Relaxed structures: amorphous SiO2/HfO2 with an oxide layer of 50% B and 50% Te

Each slab has the added oxide between SiO2 below and HfO2 above. Learned potentials melted, quenched and relaxed it. DFT then relaxed only its middle, for up to 12 steps.

A slab (B4Hf24O110Si24Te4), relaxed in r2SCAN:
166
Lattice="10.5 0 0 0 10.5 0 0 0 30" pbc="T T F"
O 0.493 5.216 5.418
O 2.573 7.153 5.606
O 10.473 7.84 5.861
O 10.097 2.412 6.022
Si 1.056 6.641 6.044
O 5.292 7.533 6.126
O 3.752 9.564 6.158
O 7.954 8.522 6.271
Si 0.107 3.94 6.41
O 7.368 5.939 6.486
Si 3.743 7.962 6.458
O 5.491 1.182 6.625
Si 6.806 7.455 6.742
O 10.063 10.273 6.748
Si 9.496 8.738 6.814
O 2.925 1.389 6.897
Si 4.159 0.345 7.05
Si 9.605 1.288 7.13
O 1.523 3.655 7.114
O 8.011 1.134 7.158
O 6.892 3.44 7.279
O 9.396 4.462 7.348
Si 7.82 4.749 7.511
Si 6.64 1.864 7.556
O 1.114 6.364 7.636
Si 2.595 2.684 7.788
O 3.295 7.754 8.023
O 3.906 3.559 8.107
O 6.683 7.696 8.353
O 9.544 8.254 8.375
O 10.08 1.79 8.624
O 5.128 5.672 8.575
O 4.412 10.347 8.587
Si 2.109 6.927 8.768
O 7.615 5.301 9.03
O 6.284 1.548 9.121
O 2.072 2.208 9.224
Si 4.027 4.717 9.228
Si 6.416 6.373 9.238
O 2.706 5.622 9.509
Si 5.436 0.318 9.798
Si 0.592 2.131 9.841
O 1.243 7.89 9.754
Si 10.124 8.087 9.863
O 9.594 9.524 10.431
O 6.684 9.822 10.37
O 0.205 3.494 10.637
O 4.535 4.069 10.602
O 6.029 6.87 10.714
O 9.565 6.913 10.83
O 0.612 0.957 10.933
O 4.582 0.624 11.128
Te 8.248 10.447 11.326
O 4.143 8.642 11.754
Si 5.017 7.28 11.924
O 2.383 4.107 12.042
Si 0.816 3.869 12.121
Si 3.949 4.435 12.082
O 4.023 6.057 12.231
Si 9.82 6.682 12.45
Si 3.996 10.189 12.374
Si 0.989 0.903 12.521
O 2.468 0.255 12.629
O 0.11 5.247 12.628
O 8.296 9.309 12.779
O 0.712 2.468 13.014
O 10.484 8.07 12.989
O 4.729 3.616 13.183
O 6.007 7.421 13.187
O 10.375 0.002 13.256
O 8.468 6.539 13.278
B 9.768 9.201 13.504
O 4.809 10.262 13.739
Si 7.099 6.588 14.099
O 6.761 5.076 14.392
O 9.408 9.032 14.913
Hf 5.477 3.733 15.031
Te 5.425 8.773 15.306
O 4.074 2.178 15.441
O 6.962 7.53 15.445
O 6.745 10.208 15.371
B 3.497 1.156 15.854
Te 8.532 10.323 15.976
O 6.812 2.683 16.106
O 4.526 5.046 16.084
O 2.881 0.171 16.356
O 2.001 8.125 17.103
O 1.574 5.755 17.227
O 5.069 8.984 17.175
O 2.286 3.304 17.315
B 7.156 2.9 17.395
Te 0.433 3.99 17.362
O 8.4 9.268 17.484
Hf 3.566 4.925 17.74
B 1.513 7.074 17.781
O 7.417 4.135 17.91
Hf 3.267 9.395 18.063
O 7.335 1.774 18.218
O 4.162 0.701 18.709
O 0.383 2.558 18.665
O 3.617 6.644 18.749
O 4.606 3.649 18.821
O 10.143 4.948 18.841
O 1.613 0.069 19.022
O 1.041 7.282 19.069
Hf 2.522 1.981 19.159
O 8.282 6.994 19.399
Hf 7.926 8.955 19.445
Hf 7.844 4.996 19.659
O 8.861 0.456 19.787
Si 7.864 1.752 19.765
O 2.293 3.833 19.934
O 3.787 8.999 20.058
O 8.691 3.061 20.19
Hf 0.249 3.787 20.536
Hf 2.85 7.128 20.521
Hf 0.294 10.415 20.541
Hf 4.897 0.201 20.558
Hf 10.164 6.951 20.594
O 9.417 8.836 20.722
O 6.462 9.307 20.663
O 6.573 1.606 20.779
Hf 4.418 3.909 20.805
O 3.753 1.869 20.913
O 6.331 4.933 20.854
O 1.008 1.805 21.009
O 9.237 5.276 21.124
O 1.231 5.69 21.102
O 1.375 8.729 21.139
O 3.773 5.628 21.312
O 0.026 0.134 22.704
O 5.275 0.137 22.709
O 0.027 3.635 22.701
O 5.276 3.641 22.711
O 0.024 7.134 22.701
O 5.275 7.137 22.711
O 2.555 0.133 22.908
O 7.805 0.133 22.895
O 2.557 3.632 22.905
O 7.806 3.633 22.896
O 2.556 7.135 22.906
O 7.802 7.131 22.903
Hf 1.443 1.883 23.19
Hf 6.69 1.883 23.186
Hf 1.443 5.383 23.186
Hf 6.688 5.381 23.194
Hf 1.442 8.883 23.189
Hf 6.69 8.883 23.189
Hf 4.029 0.133 24.296
Hf 9.276 0.131 24.287
Hf 4.028 3.633 24.297
Hf 9.278 3.631 24.286
Hf 4.028 7.133 24.298
Hf 9.279 7.13 24.288
O 0.074 1.886 24.661
O 2.883 1.883 24.722
O 5.325 1.887 24.663
O 8.132 1.881 24.71
O 0.074 5.381 24.658
O 2.882 5.384 24.717
O 5.325 5.384 24.673
O 8.133 5.379 24.715
O 0.075 8.88 24.661
O 2.884 8.884 24.721
O 5.327 8.886 24.667
O 8.134 8.884 24.71

A slab (B4Hf24O110Si24Te4), relaxed in r2SCAN:
166
Lattice="10.5 0 0 0 10.5 0 0 0 29" pbc="T T F"
O 1.396 0.926 5.133
O 4.021 1.155 5.175
O 2.792 8.955 5.18
O 6.609 2.054 5.328
O 0.823 3.657 5.438
Si 2.76 0.124 5.593
O 9.337 1.757 5.58
O 4.261 6.503 5.63
O 4.731 3.863 5.703
Si 0.438 2.083 5.823
Si 5.057 2.26 5.861
O 1.676 6.366 6.027
Si 2.963 7.455 6.01
O 9.622 5.495 6.239
Si 7.914 2.068 6.333
Si 0.707 5.04 6.377
Si 5.08 5.308 6.428
O 6.716 5.609 6.441
O 8.079 3.522 7.037
Si 8.201 5.135 7.01
O 2.84 0.066 7.212
O 0.707 1.94 7.405
O 7.493 1.018 7.524
O 5.08 1.998 7.474
O 3.342 8.028 7.488
O 5.368 9.921 7.787
O 1.086 4.467 7.889
O 4.499 5.243 7.957
Si 3.788 9.513 7.981
Si 6.01 0.874 8.203
O 8.447 5.785 8.467
Si 0.792 3.009 8.608
O 9.788 2.934 9.268
Si 4.733 5.167 9.521
O 8.266 8.232 9.569
O 3.76 9.335 9.588
O 5.911 1.433 9.74
O 1.697 2.271 9.775
O 5.955 4.159 9.848
Si 8.787 6.692 9.795
O 8.766 0.422 9.985
O 5.026 6.712 9.979
O 3.375 4.485 10.115
O 10.404 6.843 10.074
O 2.555 7.18 10.083
Si 9.141 1.963 10.414
Si 3.974 7.907 10.361
Si 6.249 2.764 10.638
Si 8.198 9.507 10.604
O 7.823 2.687 10.965
Si 1.238 6.954 10.961
O 6.619 9.673 11.038
O 8.142 5.981 11.102
Si 1.371 1.86 11.344
O 10.276 1.952 11.583
Si 2.754 4.48 11.6
O 1.481 5.504 11.685
O 4.431 8.387 11.839
O 1.726 0.369 11.943
O 9.073 9.147 11.888
O 1.356 8.175 12.029
O 5.471 2.885 12.066
O 2.21 3.022 12.134
Si 5.699 9.288 12.329
O 3.95 4.982 12.553
Si 8.065 5.645 12.704
Si 1.528 9.537 12.878
O 5.066 0.141 13.056
Si 5.25 4.143 13.115
O 9.098 4.42 13.058
O 6.55 5.115 13.067
O 6.59 8.622 13.458
O 8.575 6.884 13.571
Hf 8.525 8.896 13.762
O 0.265 9.357 13.934
O 8.315 0.42 14.015
O 2.762 9.534 13.977
B 9.244 3.703 14.21
B 7.848 1.486 14.638
O 8.335 2.762 14.584
O 4.777 3.616 14.571
Te 1.4 5.024 14.595
Te 4.145 0.211 14.712
O 10.277 3.968 15.094
O 3.131 5.957 15.144
O 0.407 6.59 15.233
O 6.711 1.343 15.483
Te 0.617 8.399 15.761
O 4.866 9.459 15.84
O 9.262 8.786 15.864
O 2.17 3.872 16.007
Te 4.049 4.646 16.262
B 6.87 1.01 16.782
O 8.072 0.802 17.424
O 5.812 0.89 17.639
O 7.581 5.78 17.738
O 3.059 5.572 17.787
O 0.238 8.051 17.75
O 3.297 0.199 17.948
O 10.428 2.889 17.911
O 3.499 3.048 17.933
O 3.363 8.196 17.901
O 6.991 8.687 17.918
O 0.152 0.056 17.972
O 0.009 5.358 17.964
Hf 8.886 9.367 18.045
Hf 5.045 9.374 18.055
Hf 1.645 3.989 18.252
Hf 8.768 4.198 18.293
O 6.757 3.394 18.411
Hf 1.804 9.406 18.481
B 5.774 3.781 19.302
Hf 7.108 6.838 19.279
Hf 7.014 1.419 19.416
Hf 10.433 1.5 19.419
Hf 3.528 1.595 19.395
Hf 3.425 6.727 19.384
O 5.232 7.673 19.421
Hf 0.053 6.674 19.455
O 8.886 7.89 19.484
O 1.722 2.563 19.693
O 8.706 2.599 19.692
O 5.463 5.061 19.71
O 8.685 0.04 19.81
O 1.747 7.852 19.817
O 5.259 0.007 19.851
O 5.273 2.656 19.946
O 1.75 5.284 19.904
O 8.8 5.34 19.937
O 1.774 0.123 20
O 0.012 1.196 21.549
O 0.017 6.447 21.549
O 3.522 1.196 21.551
O 7.012 1.197 21.552
O 3.52 6.445 21.55
O 7.014 6.447 21.55
O 0.017 3.916 21.738
O 3.519 3.915 21.74
O 7.021 3.917 21.742
O 3.516 9.167 21.749
O 0.012 9.168 21.752
O 7.01 9.166 21.751
Hf 1.768 5.03 22.027
Hf 5.269 5.033 22.027
Hf 8.768 5.031 22.028
Hf 1.764 10.278 22.033
Hf 5.264 10.283 22.038
Hf 8.761 10.28 22.035
Hf 0.015 2.444 23.132
Hf 3.516 2.444 23.134
Hf 7.016 2.445 23.136
Hf 0.013 7.69 23.138
Hf 3.515 7.691 23.138
Hf 7.011 7.691 23.139
O 1.764 1.145 23.505
O 5.265 1.148 23.515
O 8.762 1.145 23.508
O 1.764 6.391 23.505
O 5.265 6.393 23.509
O 8.765 6.393 23.507
O 1.765 3.586 23.552
O 5.267 3.591 23.553
O 8.769 3.589 23.558
O 1.764 8.834 23.561
O 5.261 8.838 23.567
O 8.76 8.835 23.563

A slab (B4Hf24O110Si24Te4), relaxed in r2SCAN:
166
Lattice="10.5 0 0 0 10.5 0 0 0 29" pbc="T T F"
O 1.267 0.123 5.065
O 2.345 2.781 5.237
O 0.49 7.967 5.169
O 6.557 0.323 5.259
O 9.202 10.196 5.306
O 3.813 0.568 5.377
O 9.549 5.747 5.557
Si 0.176 9.542 5.637
Si 2.338 1.19 5.694
O 1.743 5.409 5.722
O 5.148 8.707 5.666
O 7.135 4.186 5.883
O 4.388 4.452 5.95
Si 5.132 10.328 5.922
Si 0.481 6.482 5.955
O 7.004 6.656 5.978
Si 2.765 4.144 6.092
Si 7.849 10.387 6.19
Si 8.097 5.47 6.258
Si 6.256 7.944 6.597
Si 5.749 4.013 6.773
O 7.51 8.94 6.861
O 1.971 1.234 7.278
O 5.652 2.505 7.327
O 0.181 9.492 7.251
O 5.297 0.058 7.548
O 7.8 0.941 7.452
O 0.517 6.892 7.529
O 2.685 3.723 7.662
O 8.501 5.274 7.834
O 5.387 7.601 7.928
Si 6.307 1.23 8.099
O 5.978 4.854 8.164
Si 0.326 8.301 8.319
Si 2.272 2.344 8.407
Si 7.322 5.241 8.986
O 1.689 8.425 9.204
O 0.897 2.548 9.255
O 9.546 8.058 9.273
O 3.406 1.973 9.542
Si 5.825 7.708 9.495
O 7.129 6.745 9.574
O 6.318 1.277 9.678
Te 9.745 3.488 10.021
O 7.797 4.141 10.066
O 6.101 9.182 10.204
O 4.651 6.952 10.273
O 9.159 1.755 10.535
Si 1.631 8.607 10.802
Si 6.078 0.196 10.868
Si 9.418 7.954 10.899
O 1.292 10.153 10.995
Si 3.59 1.893 11.164
O 9.012 9.471 11.25
O 0.455 7.685 11.419
O 4.562 0.537 11.457
Si 8.914 0.532 11.62
O 8.634 6.757 11.646
O 2.944 8.248 11.659
Si 4.043 6.993 11.752
O 7.292 0.574 11.909
O 2.138 1.828 11.911
O 4.305 3.145 11.867
O 10.075 4.18 11.873
O 3.39 5.564 12.037
Si 1.298 0.516 12.369
O 10.181 0.78 12.666
Si 4.016 4.351 12.945
O 4.934 7.668 12.887
Te 9.624 5.641 13.077
O 5.502 4.864 13.389
O 2.146 10.294 13.517
Hf 3.955 9.264 13.608
O 8.08 4.724 13.699
O 5.631 10.145 14.009
O 3.126 4.029 14.215
O 0.184 4.517 14.486
Si 6.622 4.68 14.506
O 2.295 6.619 14.485
Te 10.125 2.668 14.903
B 6.158 0.302 15.071
O 6.489 3.252 15.255
O 3.576 8.483 15.325
O 7.477 0.311 15.416
B 3.128 7.197 15.376
O 1.333 2.683 15.739
Hf 2.008 4.95 15.691
O 6.603 5.809 15.665
O 10.354 0.652 15.771
O 5.245 1.025 15.826
Si 5.695 2.454 16.45
O 9.125 3.047 16.428
O 3.513 6.309 16.395
O 0.559 6.224 16.453
O 8.705 6.341 16.508
Te 1.573 0.58 16.721
B 7.49 5.766 16.714
O 4.358 3.204 16.92
Hf 8.681 0.283 17.001
B 9.921 5.957 17.063
O 6.789 2.099 17.67
O 8.156 9.149 17.793
O 7.203 5.027 17.86
O 0.458 10.088 17.916
O 2.131 4.785 18.003
O 1.643 1.835 18.163
O 9.873 5.1 18.174
O 2.578 8.342 18.228
Hf 8.638 3.434 18.423
Hf 3.426 6.609 18.441
O 9.041 1.44 18.61
Hf 3.386 3.105 18.708
O 5.267 7.028 18.88
O 4.518 1.604 19.323
O 10.104 7.492 19.336
O 4.413 4.661 19.382
Hf 1.18 8.693 19.603
Hf 6.366 1.52 19.737
Hf 0.83 4.969 19.684
Hf 6.198 5.499 19.658
Hf 8.484 8.626 19.673
Hf 0.344 1.243 19.845
O 10.066 3.315 19.859
O 7.235 3.408 20.039
O 2.085 6.671 20.133
O 2.065 3.421 20.244
O 9.919 10.011 20.179
O 7.232 10.322 20.2
O 1.957 10.492 20.242
O 7.576 6.87 20.252
O 6.098 5.114 21.843
O 0.854 1.615 21.853
O 6.101 1.62 21.858
O 0.846 5.118 21.857
O 0.847 8.609 21.858
O 6.101 8.61 21.852
O 8.627 1.617 22.046
O 3.372 5.114 22.045
O 3.375 8.612 22.046
O 3.378 1.613 22.052
O 8.625 5.117 22.055
O 8.626 8.618 22.059
Hf 2.262 3.363 22.336
Hf 7.511 3.367 22.337
Hf 2.257 6.864 22.34
Hf 7.513 6.866 22.337
Hf 2.263 10.363 22.338
Hf 7.514 10.367 22.342
Hf 4.847 1.614 23.441
Hf 10.098 1.616 23.435
Hf 4.848 5.113 23.428
Hf 10.096 5.115 23.444
Hf 4.847 8.611 23.434
Hf 10.099 8.615 23.445
O 0.891 3.367 23.808
O 6.141 3.37 23.809
O 0.89 6.866 23.818
O 6.14 6.86 23.804
O 0.891 10.365 23.808
O 6.14 10.363 23.809
O 3.7 3.365 23.862
O 8.949 3.364 23.865
O 3.7 6.863 23.861
O 8.948 6.867 23.87
O 3.7 10.362 23.865
O 8.951 10.372 23.87

A slab (B4Hf24O110Si24Te4), relaxed in r2SCAN:
166
Lattice="10.5 0 0 0 10.5 0 0 0 30" pbc="T T F"
O 7.506 3.908 5.487
O 5.923 6.235 5.677
O 10.264 2.8 5.765
Si 6.281 4.722 6.248
Si 8.931 3.667 6.274
O 4.933 3.802 6.321
O 3.517 6.931 6.306
O 5.306 8.948 6.319
O 1.143 0.468 6.395
O 2.437 2.69 6.401
Si 5.055 7.336 6.543
O 4.754 1.205 6.613
O 9.44 5.187 6.583
Si 0.943 2.064 6.68
O 1.452 8.335 6.801
Si 3.985 2.627 6.95
O 1.377 5.684 7.126
Si 2.263 7.018 7.309
Si 4.836 10.209 7.277
Si 1.723 9.815 7.38
O 8.547 2.899 7.656
O 6.855 5.044 7.738
O 3.308 9.922 7.705
Si 10.419 5.594 7.805
O 5.298 7.05 8.13
O 0.447 2.175 8.25
O 3.798 2.827 8.554
O 10.167 6.987 8.581
O 5.816 10.239 8.583
Si 6.586 6.3 8.722
Si 9.658 3 8.835
O 7.691 7.498 8.787
O 1.031 9.946 8.802
O 2.628 7.058 8.89
O 10.247 4.505 8.987
Si 9.051 7.447 9.663
Si 5.941 0.244 10.112
Si 3.983 2.427 10.108
O 6.363 5.613 10.14
O 9.613 8.835 10.225
Si 0.614 9.438 10.25
O 5.472 1.8 10.282
O 9.058 2.7 10.314
O 2.973 1.195 10.483
Si 2.538 7.034 10.497
O 7.471 0.143 10.67
O 1.197 2.977 10.895
O 1.788 5.643 10.871
O 8.711 6.501 10.947
O 1.635 8.342 10.898
O 0.525 0.317 11.081
O 3.627 3.687 11.095
O 5.074 9.798 11.114
Si 1.614 1.465 11.329
O 3.95 7.016 11.293
Si 7.325 5.772 11.431
Si 2.102 4.197 11.51
Si 8.793 3.152 11.883
O 7.655 4.303 11.969
Si 7.85 0.307 12.239
O 6.451 6.716 12.405
O 8.209 1.815 12.595
Si 4.851 6.936 12.662
Si 5.133 9.855 12.745
O 9.127 9.866 12.706
O 10.003 3.667 12.775
O 1.839 1.46 12.918
O 1.754 4.29 13.095
O 6.664 10.218 13.156
O 4.263 0.581 13.301
O 4.713 8.414 13.345
B 9.152 8.762 13.368
O 4.359 5.713 13.59
B 0.501 3.99 13.687
Si 2.828 0.834 14.022
O 9.251 7.724 14.014
O 2.315 9.865 14.484
O 0.32 4.058 15.001
O 2.955 1.882 15.222
Te 3.532 5.2 15.331
O 8.308 3.551 16.192
Te 2.722 9.06 16.222
O 4.244 6.567 16.251
O 4.526 3.884 16.443
O 9.209 6.275 16.527
Te 9.959 7.944 16.453
O 4.086 10.301 16.694
Te 6.91 2.519 16.793
Hf 10.048 4.372 16.893
O 8.558 9.105 16.885
O 1.314 10.07 16.918
Hf 3.573 1.999 17.083
O 1.434 5.168 17.214
O 7.71 1.421 18.123
O 5.216 1.532 18.123
O 10.338 2.87 18.11
B 2.338 4.827 18.117
O 2.815 3.519 18.314
O 6.554 3.669 18.288
O 0.071 8.051 18.305
O 2.986 8.732 18.507
O 6.3 6.442 18.602
O 2.798 0.973 18.715
O 3.122 5.8 18.707
O 6.357 9.319 18.738
Hf 8.271 9.978 18.742
Hf 5.033 4.997 18.843
O 10.046 0.364 18.89
O 9.578 5.298 18.94
Hf 4.562 10.081 18.938
Hf 1.274 9.962 19.04
B 8.673 4.837 19.853
Hf 6.463 2.171 20.012
Hf 10.071 2.19 19.959
O 8.407 8.42 20.039
Hf 10.099 7.091 20.098
Hf 6.417 7.629 20.134
O 4.789 3.437 20.206
O 8.377 3.527 20.163
Hf 2.918 7.325 20.17
Hf 2.822 2.421 20.274
O 1.158 3.331 20.443
O 1.225 8.54 20.441
O 4.602 8.609 20.397
O 8.046 0.842 20.523
O 1.315 0.826 20.628
O 4.875 0.826 20.553
O 8.194 5.907 20.623
O 1.278 6.072 20.612
O 4.776 6.095 20.596
O 2.991 7.215 22.242
O 6.488 7.219 22.242
O 9.995 7.216 22.246
O 2.992 1.968 22.258
O 6.493 1.972 22.258
O 9.993 1.967 22.26
O 2.992 4.686 22.443
O 6.494 4.691 22.445
O 9.996 4.686 22.441
O 2.991 9.941 22.45
O 9.991 9.94 22.449
O 6.493 9.944 22.453
Hf 1.242 0.555 22.741
Hf 4.742 0.555 22.741
Hf 8.243 0.556 22.743
Hf 1.244 5.803 22.724
Hf 4.742 5.802 22.724
Hf 8.245 5.802 22.722
Hf 2.992 3.218 23.841
Hf 6.494 3.22 23.84
Hf 9.995 3.22 23.84
Hf 2.991 8.461 23.831
Hf 6.491 8.462 23.831
Hf 9.992 8.464 23.833
O 1.245 1.921 24.217
O 4.743 1.92 24.216
O 8.243 1.923 24.217
O 1.245 7.166 24.201
O 4.74 7.165 24.2
O 8.24 7.168 24.195
O 1.242 4.365 24.259
O 4.741 4.363 24.257
O 8.246 4.365 24.255
O 1.24 9.608 24.263
O 4.74 9.606 24.261
O 8.243 9.608 24.265

A slab (B4Hf24O110Si24Te4), relaxed in r2SCAN:
166
Lattice="10.5 0 0 0 10.5 0 0 0 29" pbc="T T F"
O 0.204 5.249 5.09
O 2.096 7.242 5.223
O 9.776 2.42 5.344
O 10 7.893 5.445
O 7.37 8.236 5.428
O 7.091 1.838 5.49
O 4.869 7.239 5.559
O 8.949 10.359 5.554
Si 0.604 6.722 5.71
Si 10.411 3.842 5.926
Si 8.625 1.405 5.976
Si 8.78 8.806 6.027
O 4.255 3.054 6.095
Si 3.409 7.758 6.068
O 3.461 9.398 6.092
Si 6.324 7.329 6.28
Si 5.748 2.313 6.377
O 1.421 3.504 6.509
O 7.015 5.874 6.47
O 9.135 4.276 6.839
O 5.224 0.851 6.899
Si 2.862 2.906 7.016
Si 3.783 0.12 7.123
O 2.651 1.291 7.086
O 6.499 3.457 7.249
Si 7.624 4.631 7.294
O 0.657 6.54 7.328
O 3.221 7.095 7.546
O 8.755 1.414 7.619
O 6.136 8.044 7.744
O 8.639 8.682 7.675
Si 1.826 6.92 8.369
O 3.176 3.6 8.475
Si 7.291 8.768 8.634
O 3.758 9.966 8.584
O 7.843 4.937 8.857
O 7.026 10.352 8.882
Si 7.974 1.248 9.042
O 1.649 8.337 9.129
O 6.886 2.399 9.447
O 1.891 5.717 9.43
O 0.822 3.231 9.55
Si 2.163 4.135 9.622
Si 2.891 9.218 9.713
Si 6.925 3.985 9.915
O 7.71 7.889 9.913
O 9.206 1.548 10.116
O 5.42 4.591 10.186
O 3.948 8.22 10.452
Si 10.319 2.635 10.701
O 2.198 10.283 10.695
O 2.957 4.016 11.034
O 7.444 3.825 11.441
Si 7.798 7.373 11.449
O 9.779 3.94 11.455
Si 4.4 4.602 11.477
O 4.858 0.767 11.671
O 0.826 1.842 11.703
O 8.42 5.942 11.781
Si 4.636 7.686 11.805
O 6.229 7.537 11.895
Si 1.381 0.362 11.972
O 4.18 6.127 12.045
B 8.584 4.495 12.053
O 8.595 8.454 12.319
O 0.124 9.987 12.37
O 4.931 3.532 12.634
Te 6.094 2.031 12.778
Si 4.083 0.02 12.885
O 4.282 8.888 12.904
O 2.529 0.384 13.139
Si 9.666 9.104 13.328
O 8.582 4.199 13.515
O 4.91 0.976 14.042
O 0.096 8.071 14.108
Te 1.043 4.518 14.308
O 2.863 4.958 14.331
O 8.742 9.959 14.363
O 6.789 2.549 14.657
Si 8.322 3.19 14.737
O 9.359 1.915 14.812
Te 6.477 6.887 14.824
O 5.821 5.156 14.961
O 0.362 5.861 15.396
O 4.672 7.314 15.42
O 2.701 8.568 15.626
O 1.167 3.22 15.662
B 4.046 8.574 15.67
Hf 0.925 7.82 15.887
O 4.789 9.677 15.851
Hf 4.038 4.96 16.013
Te 9.143 0.398 16.079
O 8.62 4.052 16.08
Hf 4.739 1.153 16.216
O 3.755 2.974 16.304
O 0.095 9.716 16.307
O 7.391 6.975 16.415
O 2.551 6.077 16.822
O 3.001 0.761 17.251
B 9.063 4.457 17.278
Hf 1.726 2.478 17.419
O 10.23 1.558 17.46
O 6.028 1.226 17.62
O 5.154 4.984 17.808
O 10.338 4.33 17.879
O 0.398 7.437 17.897
O 5.254 7.867 18.064
O 8.15 4.919 18.218
Hf 6.62 6.493 18.292
B 2.505 0.149 18.441
Hf 1.557 5.781 18.495
O 2.547 3.899 18.655
O 2.891 9.454 18.897
O 1.618 1.011 18.999
O 8.304 10.468 19.046
O 7.994 7.497 19.27
Hf 6.641 0.993 19.469
Hf 9.962 0.993 19.508
Hf 4.383 4.473 19.615
O 3.061 6.392 19.612
Hf 9.797 7.954 19.588
Hf 4.237 8.23 19.634
O 8.233 2.442 19.718
Hf 9.266 4.113 19.803
O 5.482 2.821 20.06
O 0.255 2.862 20.125
O 0.089 6.098 20.093
O 5.638 6.096 20.123
O 0.154 9.677 20.137
O 5.592 9.805 20.126
O 4.299 0.983 21.776
O 9.551 0.984 21.775
O 4.299 4.484 21.777
O 9.55 4.483 21.772
O 4.3 7.982 21.773
O 9.549 7.989 21.774
O 1.578 0.988 21.969
O 6.828 0.981 21.974
O 1.578 4.487 21.971
O 6.826 4.48 21.971
O 1.577 7.989 21.966
O 6.827 7.985 21.972
Hf 0.464 2.737 22.257
Hf 5.712 2.73 22.261
Hf 0.464 6.238 22.254
Hf 5.713 6.232 22.259
Hf 0.461 9.738 22.255
Hf 5.713 9.733 22.26
Hf 3.047 0.984 23.36
Hf 8.301 0.982 23.362
Hf 3.05 4.485 23.362
Hf 8.3 4.482 23.358
Hf 3.047 7.986 23.357
Hf 8.3 7.985 23.36
O 4.344 2.733 23.734
O 9.595 2.736 23.73
O 4.346 6.237 23.733
O 9.596 6.237 23.727
O 4.338 9.733 23.728
O 9.591 9.738 23.73
O 1.902 2.737 23.786
O 7.153 2.733 23.788
O 1.903 6.238 23.781
O 7.155 6.232 23.783
O 1.897 9.737 23.785
O 7.149 9.734 23.793
